Relaxed structures from a DFT study of these cases:
- a C dangling bond (backed by three Si) with added OH near the interface of SiO2 on the polar faces of 4H-SiC
- a C dangling bond (backed by three Si) near the interface of SiO2 on the polar faces of 4H-SiC

They can include metastable forms and reference structures, such as a clean host or a free molecule. Learned potentials proposed many of the starting structures, and made any amorphous part.

A periodic cell (C91H8O64Si120, charge +2), relaxed in r2SCAN:
283
Lattice="11.0972 0 0 -0.4268 11.089 0 -0.8096 0.6209 25.9901" pbc="T T T"
C 4.058 4.638 0.488
C 4.933 1.632 0.635
C 3.166 7.624 0.612
C 10.847 0.105 0.731
C 7.951 1.041 0.726
C 1.878 2.407 0.718
C 0.962 5.286 0.697
C 6.156 6.857 0.686
C 8.271 9.02 0.688
C 2.311 10.566 0.736
C 10.008 3.031 0.761
C 7.021 3.882 0.769
C 9.183 6.049 0.784
C 0.184 8.278 0.788
C 5.296 9.812 0.763
Si 3.639 2.912 1.226
Si 2.752 5.858 1.165
Si 5.732 5.131 1.284
Si 7.843 7.325 1.344
Si 4.872 8.084 1.319
Si 1.892 8.818 1.332
Si 7.023 10.32 1.254
Si 4.028 11.042 1.349
Si 1.435 0.642 1.377
Si 6.587 2.172 1.351
Si 0.56 3.581 1.41
Si 8.725 4.303 1.375
Si -0.244 6.595 1.443
Si 9.972 9.496 1.361
Si 9.623 1.355 1.482
C 2.742 5.84 3.116
C 6.586 2.147 3.233
C 3.607 2.894 3.151
C 8.73 4.35 3.25
C 5.72 5.107 3.186
C 7.872 7.312 3.223
C 4.873 8.069 3.204
C 1.9 8.805 3.219
C 9.996 9.519 3.244
C 7.028 10.307 3.178
C 4.028 11.033 3.228
C 1.462 0.67 3.25
C 9.596 1.382 3.319
C 0.608 3.608 3.266
C -0.23 6.567 3.282
Si 3.179 1.175 3.85
Si 5.301 3.385 3.838
Si 2.335 4.126 3.818
Si 7.429 5.589 3.849
Si 4.443 6.34 3.818
Si 1.493 7.074 3.848
Si 6.583 8.57 3.829
Si 6.163 0.425 3.856
Si 0.197 1.89 3.922
Si 8.29 2.628 3.886
Si 10.428 4.844 3.896
Si 9.57 7.808 3.887
Si 3.602 9.305 3.858
Si 0.611 10.022 3.876
Si 8.716 10.748 3.892
C 6.165 0.412 5.748
C 5.306 3.377 5.737
C 2.338 4.123 5.729
C 7.437 5.592 5.739
C 4.449 6.341 5.721
C 1.489 7.072 5.74
C 6.586 8.562 5.727
C 3.179 1.17 5.752
C 0.196 1.895 5.792
C 8.293 2.628 5.765
C 10.437 4.848 5.768
C 9.58 7.806 5.765
C 3.603 9.301 5.751
C 0.617 10.028 5.767
C 8.72 10.752 5.772
Si 1.479 0.666 6.404
Si 9.575 1.393 6.389
Si 6.581 2.133 6.377
Si 3.608 2.889 6.386
Si 0.635 3.626 6.384
Si 8.722 4.357 6.374
Si 5.725 5.107 6.36
Si 2.759 5.841 6.382
Si -0.219 6.577 6.374
Si 7.86 7.324 6.362
Si 4.881 8.064 6.369
Si 1.906 8.796 6.388
Si 10.008 9.53 6.4
Si 7.012 10.274 6.395
Si 4.033 11.023 6.389
C 8.726 4.358 8.249
C 5.722 5.112 8.242
C -0.215 6.583 8.248
C 7.858 7.333 8.237
C 1.476 0.671 8.291
C 9.573 1.391 8.26
C 6.577 2.126 8.259
C 3.609 2.886 8.284
C 0.641 3.629 8.262
C 2.756 5.843 8.278
C 4.883 8.064 8.263
C 1.904 8.798 8.277
C 10.008 9.536 8.282
C 7.011 10.279 8.285
C 4.031 11.021 8.285
Si 6.989 3.856 8.844
Si 9.161 6.114 8.834
Si 7.872 0.916 8.924
Si 4.88 1.65 8.946
Si 1.909 2.4 8.933
Si 10.036 3.106 8.861
Si 4.032 4.607 8.924
Si 1.052 5.346 8.92
Si 6.162 6.83 8.894
Si 3.188 7.565 8.922
Si 0.198 8.3 8.909
Si 8.295 9.045 8.91
Si 5.307 9.782 8.927
Si 2.331 10.521 8.922
Si -0.664 11.265 8.917
C 10.05 3.095 10.723
C 6.98 3.849 10.692
C 9.159 6.122 10.681
C 7.876 0.924 10.831
C 1.905 2.412 10.835
C 4.035 4.611 10.828
C 1.049 5.345 10.826
C 6.163 6.831 10.788
C 3.19 7.57 10.825
C 0.191 8.297 10.796
C 8.293 9.046 10.803
C 5.307 9.785 10.829
C 2.324 10.525 10.807
C -0.671 11.277 10.805
C 4.877 1.652 10.871
Si 8.721 4.363 11.117
Si 1.468 0.68 11.426
Si 5.765 5.098 11.405
Si -0.263 6.565 11.416
Si 7.875 7.304 11.405
Si 1.891 8.804 11.436
Si 10.008 9.547 11.415
Si 9.581 1.429 11.475
Si 6.601 2.167 11.468
Si 3.597 2.906 11.517
Si 0.6 3.627 11.477
Si 2.76 5.849 11.472
Si 4.897 8.065 11.48
Si 7.015 10.283 11.457
Si 4.017 11.002 11.494
C 8.746 4.331 12.84
C 1.478 0.678 13.277
C 5.819 5.078 13.279
C -0.285 6.534 13.313
C 7.902 7.268 13.297
C 1.877 8.797 13.306
C 10.017 9.558 13.279
C 7.021 10.279 13.339
C 9.585 1.451 13.444
C 6.62 2.176 13.395
C 0.567 3.627 13.421
C 2.785 5.86 13.372
C 4.921 8.055 13.415
C 4.019 10.979 13.408
C 3.584 2.921 13.472
Si 7.634 5.44 13.822
Si 8.352 2.88 13.908
Si 10.194 4.796 13.877
Si 4.555 6.301 13.946
Si 1.419 7.076 13.921
Si 9.594 7.818 13.874
Si 0.616 10.049 13.91
Si 6.166 0.428 13.986
Si 3.163 1.149 13.983
Si 0.227 1.876 14.018
Si 5.347 3.415 13.986
Si 6.66 8.53 13.988
Si 8.727 10.779 13.954
Si 2.246 4.199 14.067
Si 3.554 9.218 14.055
C 8.713 4.412 15.167
H 1.255 7.15 15.366
O 9.536 7.953 15.5
O 6.048 0.43 15.595
O 2.962 1.028 15.609
O 5.516 3.629 15.611
O 4.802 6.165 15.567
O 6.99 8.567 15.614
O 0.671 10.22 15.551
O 8.733 10.525 15.58
O 0.439 1.667 15.67
O 1.99 4.486 15.674
O 3.325 8.941 15.663
Si 1.537 0.55 16.249
Si 8.486 9.016 16.16
H 8.69 4.455 16.252
Si 5.191 4.916 16.547
H 10.423 1.782 17.125
Si 2.399 5.136 17.117
O 2.443 6.752 17.101
Si 3.083 8.246 17.133
Si 6.231 0.744 17.161
O 7.459 1.784 17.297
O 3.879 4.569 17.42
O 6.282 5.285 17.67
O 8.758 8.974 17.723
O 4.897 1.449 17.766
O 4.55 8.177 17.789
O 1.232 11.513 17.845
O 6.096 10.399 17.869
O 10.02 1.527 17.965
O 2.096 9.112 18.076
O 1.497 4.578 18.335
Si 8.607 2.157 18.378
O 8.729 3.78 18.504
Si 5.586 9.064 18.644
O 8.958 6.49 18.688
Si 8.394 7.989 18.952
Si 1.482 10.328 18.956
O 6.782 8.06 19.055
Si 4.571 2.215 19.163
O 3.008 2.602 19.284
Si 5.899 5.04 19.272
O 5.507 3.482 19.423
Si 8.718 5.084 19.471
O 0.062 10.018 19.649
Si 1.894 3.698 19.654
H 4.847 5.932 19.747
O 8.144 1.454 19.763
O 4.853 9.555 19.983
O 7.251 5.233 20.143
O 0.545 2.985 20.2
O 2.504 10.668 20.188
O 4.971 1.164 20.318
O 9.047 8.589 20.29
O 9.832 4.884 20.619
Si 4.059 10.761 20.678
Si 10.087 9.705 20.814
O 2.442 4.659 20.874
Si 8.669 1.179 21.259
Si -0.508 3.609 21.273
O 9.257 11.003 21.309
O 9.514 2.498 21.701
O 1.051 6.715 21.739
O -0.235 9.048 22.082
O 7.357 0.933 22.201
Si 1.649 5.262 22.154
O 4.525 10.653 22.234
O 0.412 4.229 22.487
Si 0.188 7.65 22.735
Si 5.64 11.513 23.048
O 9.959 6.798 23.184
O 2.525 5.529 23.498
O 5.244 1.565 23.825
O 1.128 7.92 24.041
O 8.842 4.45 24.093
O 9.612 1.939 24.233
O 4.077 3.692 24.213
O 2.646 1.567 24.35
O 5.089 5.971 24.306
O 3.932 8.162 24.259
O 6.679 8.227 24.269
O 2.398 10.107 24.324
O 8.744 10.295 24.332
O 6.188 10.655 24.3
O 0.003 11.261 24.3
Si 9.575 5.877 24.437
Si 3.673 5.18 24.581
Si 4.11 2.197 24.736
Si 2.437 8.547 24.742
H 1.471 2.803 24.75
Si 5.32 7.499 24.8
Si 7.322 9.648 24.815
Si 9.618 11.596 24.841
Si 1.498 11.3 24.878
Si 8.781 3.095 25.012
O 7.391 2.172 25.338
O 0.754 3.138 25.321
O -0.113 5.764 25.296
O 8.538 6.758 25.346
H 6.242 4.483 25.665
H -0.648 8.842 25.683
H 4.458 10.442 25.66

A periodic cell (C91H8O64Si120, charge +2), relaxed in r2SCAN:
283
Lattice="11.0972 0 0 -0.4268 11.089 0 -0.8096 0.6209 25.9901" pbc="T T T"
C 4.05 4.637 0.49
C 4.926 1.631 0.624
C 3.157 7.621 0.62
C 10.841 0.112 0.729
C 7.945 1.041 0.729
C 1.869 2.406 0.729
C 0.954 5.288 0.705
C 6.149 6.86 0.688
C 8.265 9.025 0.689
C 2.306 10.572 0.721
C 10.001 3.037 0.765
C 7.017 3.885 0.77
C 9.178 6.057 0.787
C 0.177 8.288 0.785
C 5.288 9.813 0.76
Si 3.639 2.912 1.228
Si 2.745 5.86 1.167
Si 6.575 2.177 1.349
Si 5.726 5.135 1.286
Si 7.837 7.329 1.341
Si 4.863 8.086 1.318
Si 1.887 8.828 1.323
Si 7.014 10.32 1.254
Si 4.018 11.046 1.339
Si 1.436 0.652 1.37
Si 0.553 3.592 1.418
Si 8.72 4.311 1.377
Si -0.244 6.6 1.43
Si 9.967 9.504 1.358
Si 9.62 1.359 1.486
C 2.738 5.842 3.118
C 1.459 0.674 3.248
C 6.581 2.15 3.231
C 3.606 2.897 3.153
C 5.717 5.111 3.187
C 7.869 7.316 3.222
C 4.869 8.072 3.204
C 1.896 8.81 3.215
C 9.992 9.523 3.243
C 7.023 10.31 3.178
C 4.024 11.036 3.224
C 9.593 1.386 3.321
C 0.606 3.611 3.272
C 8.726 4.355 3.251
C -0.23 6.571 3.276
Si 3.176 1.177 3.848
Si 5.298 3.39 3.841
Si 2.332 4.13 3.823
Si 7.426 5.595 3.85
Si 4.439 6.345 3.818
Si 1.49 7.08 3.845
Si 6.579 8.573 3.828
Si 6.157 0.427 3.854
Si 0.195 1.892 3.922
Si 8.286 2.632 3.885
Si 10.425 4.851 3.895
Si 9.569 7.811 3.882
Si 3.597 9.31 3.855
Si 0.609 10.028 3.872
Si 8.713 10.75 3.891
C 6.162 0.416 5.747
C 5.304 3.381 5.738
C 2.336 4.126 5.732
C 7.434 5.596 5.74
C 4.446 6.344 5.722
C 1.487 7.075 5.74
C 6.583 8.565 5.728
C 3.177 1.173 5.752
C 0.193 1.897 5.793
C 8.289 2.632 5.765
C 10.434 4.852 5.768
C 9.578 7.809 5.763
C 3.601 9.304 5.751
C 0.615 10.031 5.766
C 8.717 10.754 5.772
Si 1.477 0.668 6.404
Si 9.572 1.395 6.388
Si 6.579 2.135 6.377
Si 3.606 2.891 6.388
Si 0.633 3.629 6.385
Si 8.719 4.361 6.375
Si 5.722 5.11 6.361
Si 2.756 5.845 6.383
Si -0.221 6.581 6.373
Si 7.859 7.327 6.362
Si 4.878 8.067 6.369
Si 1.903 8.8 6.388
Si 10.006 9.533 6.398
Si 7.009 10.277 6.394
Si 4.03 11.025 6.389
C 8.725 4.36 8.25
C 5.721 5.115 8.243
C -0.217 6.586 8.248
C 7.857 7.336 8.237
C 1.474 0.673 8.292
C 9.571 1.394 8.26
C 6.575 2.129 8.259
C 3.608 2.888 8.285
C 0.639 3.632 8.263
C 2.754 5.846 8.279
C 4.881 8.067 8.264
C 1.902 8.801 8.278
C 10.006 9.539 8.281
C 7.009 10.282 8.285
C 4.029 11.024 8.285
Si 6.987 3.858 8.844
Si 9.159 6.117 8.834
Si 7.87 0.918 8.924
Si 4.879 1.652 8.947
Si 1.907 2.402 8.934
Si 10.035 3.108 8.862
Si 4.03 4.61 8.925
Si 1.051 5.349 8.921
Si 6.161 6.833 8.895
Si 3.186 7.568 8.923
Si 0.196 8.303 8.909
Si 8.294 9.048 8.91
Si 5.305 9.785 8.928
Si 2.329 10.524 8.922
Si -0.666 11.268 8.917
C 10.049 3.097 10.724
C 6.979 3.851 10.693
C 9.158 6.125 10.681
C 7.875 0.926 10.832
C 1.904 2.414 10.836
C 4.034 4.614 10.829
C 1.049 5.348 10.828
C 6.162 6.834 10.789
C 3.19 7.572 10.827
C 0.19 8.3 10.797
C 8.292 9.049 10.803
C 5.306 9.788 10.829
C 2.324 10.528 10.808
C -0.672 11.279 10.805
C 4.876 1.654 10.873
Si 8.72 4.366 11.118
Si 1.467 0.682 11.427
Si 5.764 5.101 11.406
Si -0.264 6.568 11.417
Si 7.875 7.307 11.406
Si 1.891 8.806 11.438
Si 10.007 9.549 11.415
Si 9.58 1.431 11.476
Si 6.6 2.17 11.47
Si 3.596 2.908 11.519
Si 0.599 3.63 11.479
Si 2.759 5.851 11.474
Si 4.896 8.067 11.481
Si 7.014 10.285 11.458
Si 4.016 11.004 11.496
C 8.746 4.333 12.841
C 1.478 0.68 13.278
C 5.819 5.08 13.28
C -0.285 6.536 13.315
C 7.902 7.27 13.297
C 1.878 8.799 13.308
C 10.017 9.56 13.28
C 7.021 10.281 13.34
C 9.586 1.453 13.445
C 6.62 2.178 13.396
C 0.567 3.629 13.423
C 2.785 5.862 13.375
C 4.921 8.057 13.416
C 4.02 10.981 13.41
C 3.584 2.924 13.474
Si 7.634 5.442 13.823
Si 8.352 2.882 13.909
Si 10.194 4.798 13.878
Si 4.555 6.303 13.948
Si 1.419 7.078 13.924
Si 9.594 7.82 13.875
Si 0.616 10.051 13.912
Si 6.166 0.43 13.988
Si 3.163 1.151 13.985
Si 0.227 1.878 14.019
Si 5.347 3.417 13.988
Si 6.661 8.531 13.989
Si 8.727 10.781 13.956
Si 2.246 4.201 14.07
Si 3.555 9.219 14.057
C 8.713 4.415 15.168
H 1.255 7.151 15.369
O 9.536 7.954 15.501
O 6.053 0.429 15.597
O 2.962 1.028 15.611
O 5.519 3.632 15.611
O 4.804 6.167 15.569
O 6.99 8.569 15.615
O 0.671 10.221 15.552
O 8.733 10.526 15.581
O 0.441 1.669 15.67
O 1.99 4.487 15.678
O 3.33 8.941 15.665
Si 8.487 9.017 16.163
Si 1.537 0.551 16.252
H 8.69 4.457 16.254
Si 5.194 4.919 16.549
H 10.429 1.792 17.12
Si 2.402 5.137 17.121
O 2.449 6.753 17.104
Si 3.089 8.248 17.137
Si 6.235 0.746 17.163
O 7.465 1.784 17.299
O 3.883 4.569 17.421
O 6.286 5.289 17.67
O 8.76 8.973 17.725
O 4.901 1.455 17.763
O 4.553 8.182 17.799
O 1.233 11.513 17.847
O 6.097 10.402 17.875
O 10.029 1.534 17.961
O 2.1 9.114 18.077
O 1.504 4.58 18.343
Si 8.614 2.157 18.379
O 8.733 3.78 18.507
O 8.963 6.49 18.692
Si 5.59 9.068 18.655
Si 8.399 7.99 18.956
Si 1.489 10.33 18.959
O 6.788 8.063 19.062
Si 4.577 2.217 19.162
O 3.014 2.603 19.286
Si 5.905 5.043 19.273
O 5.512 3.486 19.422
Si 8.723 5.084 19.475
Si 1.9 3.696 19.66
H 4.852 5.935 19.748
O 0.074 10.011 19.657
O 8.158 1.447 19.762
O 4.863 9.559 19.998
O 7.256 5.235 20.145
O 0.552 2.986 20.209
O 2.513 10.674 20.186
O 4.984 1.167 20.313
O 9.056 8.587 20.294
O 9.837 4.882 20.623
Si 4.065 10.769 20.686
Si -0.998 9.698 20.821
O 2.449 4.654 20.883
Si 8.682 1.171 21.259
Si -0.506 3.606 21.28
O 9.275 11 21.312
O 9.519 2.494 21.704
O 1.058 6.71 21.744
O -0.228 9.036 22.092
O 7.373 0.916 22.196
Si 1.652 5.257 22.158
O 4.519 10.674 22.245
O 0.409 4.231 22.5
Si 0.186 7.635 22.743
Si 5.648 11.528 23.05
O 9.954 6.782 23.179
O 2.505 5.506 23.524
O 5.304 1.616 23.818
O 8.817 4.45 24.095
O 1.11 7.868 24.065
O 9.607 1.953 24.237
O 4.092 3.695 24.213
O 2.726 1.491 24.276
O 5.089 5.975 24.305
O 3.915 8.15 24.264
O 6.671 8.232 24.274
O 2.345 10.068 24.317
O 8.736 10.306 24.332
O 6.178 10.659 24.303
O -0.004 11.268 24.291
Si 9.566 5.87 24.437
Si 3.682 5.174 24.585
Si 4.112 2.19 24.708
Si 5.311 7.504 24.802
Si 2.415 8.526 24.75
Si 7.316 9.656 24.816
Si 1.499 11.314 24.849
Si 9.619 11.605 24.837
H 0.952 3.885 24.907
Si 8.768 3.098 25.017
O 7.392 2.162 25.349
O 0.834 3.01 25.311
O -0.117 5.67 25.285
O 8.552 6.768 25.346
H 6.237 4.487 25.665
H -0.656 8.858 25.679
H 4.449 10.439 25.657

A periodic cell (C91H8O64Si120, charge +1, net moment 1 μB), relaxed in r2SCAN:
283
Lattice="11.0972 0 0 -0.4268 11.089 0 -0.8096 0.6209 25.9901" pbc="T T T"
C 4.06 4.632 0.5
C 4.927 1.631 0.627
C 3.165 7.612 0.621
C 10.844 0.102 0.747
C 7.957 1.028 0.729
C 1.896 2.413 0.709
C 0.962 5.287 0.704
C 6.158 6.856 0.69
C 8.273 9.019 0.687
C 2.319 10.562 0.725
C 10.007 3.041 0.783
C 7.029 3.881 0.766
C 9.179 6.058 0.801
C 0.183 8.278 0.789
C 5.296 9.808 0.766
Si 2.754 5.849 1.172
Si 6.59 2.168 1.339
Si 3.654 2.912 1.252
Si 5.736 5.129 1.289
Si 4.873 8.079 1.322
Si 1.894 8.814 1.33
Si 7.025 10.311 1.262
Si 4.031 11.042 1.347
Si 1.446 0.641 1.361
Si 0.563 3.592 1.417
Si 8.725 4.314 1.391
Si -0.241 6.59 1.444
Si 7.844 7.322 1.351
Si 9.973 9.489 1.369
Si 9.623 1.353 1.496
C 2.744 5.838 3.121
C 1.468 0.677 3.237
C 6.591 2.146 3.225
C 3.617 2.896 3.164
C 5.726 5.107 3.188
C 7.873 7.315 3.229
C 4.874 8.067 3.206
C 1.902 8.806 3.217
C 9.997 9.518 3.248
C 7.03 10.306 3.181
C 4.031 11.033 3.227
C 9.599 1.382 3.326
C 0.615 3.607 3.269
C 8.731 4.352 3.258
C -0.226 6.567 3.285
Si 5.311 3.384 3.845
Si 2.342 4.126 3.828
Si 4.446 6.338 3.822
Si 6.585 8.568 3.835
Si 6.167 0.424 3.856
Si 3.186 1.175 3.853
Si 0.202 1.888 3.924
Si 8.292 2.627 3.89
Si 10.433 4.845 3.901
Si 7.432 5.592 3.857
Si 1.496 7.073 3.851
Si 9.574 7.805 3.891
Si 3.605 9.305 3.859
Si 0.616 10.025 3.872
Si 8.719 10.745 3.897
C 6.167 0.414 5.747
C 5.312 3.377 5.741
C 2.341 4.123 5.733
C 7.44 5.593 5.744
C 4.451 6.34 5.724
C 1.491 7.072 5.742
C 6.587 8.562 5.731
C 3.181 1.17 5.753
C 0.199 1.894 5.792
C 8.294 2.628 5.767
C 10.44 4.848 5.771
C 9.583 7.806 5.768
C 3.605 9.301 5.752
C 0.62 10.03 5.764
C 8.721 10.751 5.774
Si 1.481 0.666 6.406
Si 9.576 1.392 6.391
Si 6.583 2.133 6.381
Si 3.612 2.889 6.39
Si 0.638 3.626 6.388
Si 8.723 4.358 6.379
Si 5.727 5.108 6.365
Si 2.761 5.843 6.386
Si -0.217 6.578 6.378
Si 7.862 7.325 6.367
Si 4.882 8.064 6.373
Si 1.907 8.798 6.39
Si 10.01 9.531 6.401
Si 7.012 10.275 6.398
Si 4.035 11.023 6.391
C 5.725 5.111 8.245
C -0.213 6.582 8.249
C 7.861 7.332 8.24
C 1.478 0.67 8.292
C 9.576 1.391 8.26
C 6.58 2.126 8.261
C 3.612 2.885 8.285
C 0.643 3.628 8.262
C 8.729 4.357 8.251
C 2.758 5.842 8.28
C 4.885 8.064 8.265
C 1.906 8.798 8.278
C 10.011 9.536 8.282
C 7.013 10.279 8.287
C 4.034 11.021 8.286
Si 6.991 3.857 8.846
Si 9.161 6.114 8.836
Si 7.873 0.917 8.924
Si 4.882 1.651 8.946
Si 1.91 2.401 8.933
Si 10.038 3.106 8.86
Si 4.033 4.608 8.925
Si 1.052 5.346 8.92
Si 6.163 6.831 8.896
Si 3.188 7.566 8.923
Si 0.198 8.301 8.909
Si 8.296 9.046 8.911
Si 5.308 9.783 8.928
Si 2.332 10.522 8.922
Si -0.664 11.266 8.916
C 10.05 3.095 10.72
C 6.984 3.849 10.695
C 9.161 6.12 10.683
C 7.878 0.923 10.832
C 1.907 2.41 10.836
C 4.037 4.61 10.829
C 1.051 5.344 10.827
C 6.165 6.83 10.791
C 3.192 7.569 10.827
C 0.193 8.296 10.797
C 8.296 9.046 10.803
C 5.309 9.784 10.83
C 2.327 10.525 10.808
C -0.668 11.275 10.805
C 4.88 1.651 10.873
Si 8.73 4.356 11.117
Si 1.472 0.676 11.422
Si 5.77 5.094 11.403
Si -0.259 6.563 11.413
Si 7.88 7.301 11.403
Si 1.896 8.801 11.433
Si 10.012 9.544 11.411
Si 9.586 1.426 11.467
Si 6.605 2.164 11.464
Si 3.6 2.902 11.512
Si 0.603 3.623 11.471
Si 2.763 5.845 11.468
Si 4.901 8.062 11.476
Si 7.019 10.28 11.453
Si 4.021 10.999 11.491
C 8.74 4.338 12.841
C 1.477 0.678 13.277
C 5.816 5.08 13.281
C -0.285 6.535 13.313
C 7.901 7.271 13.298
C 1.879 8.797 13.306
C 10.017 9.559 13.279
C 7.021 10.28 13.34
C 9.585 1.453 13.443
C 6.62 2.176 13.396
C 0.566 3.627 13.421
C 2.783 5.86 13.372
C 4.92 8.055 13.416
C 4.02 10.98 13.41
C 3.584 2.921 13.472
Si 7.636 5.439 13.817
Si 8.355 2.879 13.9
Si 10.195 4.794 13.87
Si 4.554 6.3 13.939
Si 1.421 7.074 13.915
Si 9.596 7.817 13.868
Si 0.618 10.046 13.903
Si 8.729 10.778 13.947
Si 6.169 0.427 13.98
Si 3.164 1.147 13.976
Si 0.227 1.875 14.008
Si 5.348 3.413 13.979
Si 6.662 8.528 13.982
Si 3.557 9.216 14.049
Si 2.247 4.196 14.059
C 8.718 4.409 15.166
H 1.26 7.149 15.361
O 9.537 7.951 15.498
O 0.673 10.215 15.549
O 6.056 0.427 15.594
O 2.961 1.028 15.607
O 5.513 3.626 15.609
O 4.792 6.165 15.568
O 6.988 8.568 15.614
O 8.734 10.524 15.579
O 0.434 1.663 15.667
O 1.993 4.482 15.674
O 3.333 8.94 15.665
Si 1.535 0.548 16.239
Si 8.486 9.014 16.152
H 8.697 4.451 16.252
Si 5.187 4.915 16.538
H 10.406 1.757 17.095
Si 2.4 5.133 17.113
O 2.446 6.749 17.109
Si 3.085 8.245 17.128
Si 6.221 0.747 17.157
O 7.447 1.786 17.316
O 3.88 4.566 17.423
O 6.278 5.288 17.665
O 8.755 8.968 17.719
O 4.883 1.456 17.752
O 4.545 8.181 17.807
O 1.227 11.51 17.839
O 6.08 10.408 17.884
O 10.017 1.532 17.952
O 2.096 9.109 18.075
O 1.499 4.578 18.337
Si 8.608 2.158 18.378
O 8.726 3.78 18.512
O 8.956 6.486 18.703
Si 5.581 9.069 18.658
Si 1.486 10.329 18.948
Si 8.394 7.99 18.951
O 6.782 8.068 19.065
Si 4.562 2.218 19.151
O 2.997 2.597 19.289
Si 5.887 5.044 19.262
O 5.493 3.488 19.418
Si 8.705 5.08 19.481
Si 1.884 3.696 19.656
H 4.837 5.939 19.738
O 0.074 10.011 19.656
O 8.166 1.461 19.775
O 4.862 9.557 20.009
O 7.234 5.233 20.142
O 0.53 2.988 20.201
O 2.51 10.676 20.177
O 4.983 1.168 20.298
O 9.055 8.585 20.288
O 9.803 4.866 20.644
Si 4.061 10.774 20.681
Si -0.998 9.693 20.817
O 2.432 4.647 20.884
Si 8.681 1.167 21.268
Si -0.516 3.6 21.289
O 9.269 10.992 21.311
O 9.528 2.473 21.745
O 1.029 6.691 21.741
O -0.23 9.032 22.09
O 7.374 0.918 22.211
Si 1.646 5.248 22.17
O 4.506 10.698 22.244
O 0.405 4.215 22.504
Si 0.178 7.628 22.744
Si 5.637 11.537 23.06
O 9.935 6.795 23.186
O 2.532 5.543 23.496
O 5.308 1.627 23.837
O 8.812 4.461 24.106
O 1.11 7.863 24.058
O 4.069 3.69 24.2
O 2.728 1.464 24.274
O 9.803 2.059 24.34
O 5.086 5.961 24.319
O 3.922 8.139 24.265
O 6.668 8.238 24.267
O 2.35 10.045 24.308
O 8.703 10.377 24.322
O 6.153 10.649 24.303
O 0.004 11.268 24.315
Si 9.552 5.891 24.452
Si 3.664 5.166 24.591
Si 4.1 2.194 24.717
H 0.352 2.876 24.818
Si 5.318 7.492 24.807
Si 2.421 8.504 24.752
Si 7.305 9.664 24.82
Si 1.518 11.284 24.861
Si 9.63 11.614 24.873
Si 8.78 3.125 25.047
O 7.468 2.11 25.324
O 1.109 3.259 25.3
O -0.137 5.725 25.297
O 8.518 6.77 25.351
H 6.25 4.498 25.661
H -0.651 8.843 25.684
H 4.456 10.436 25.663
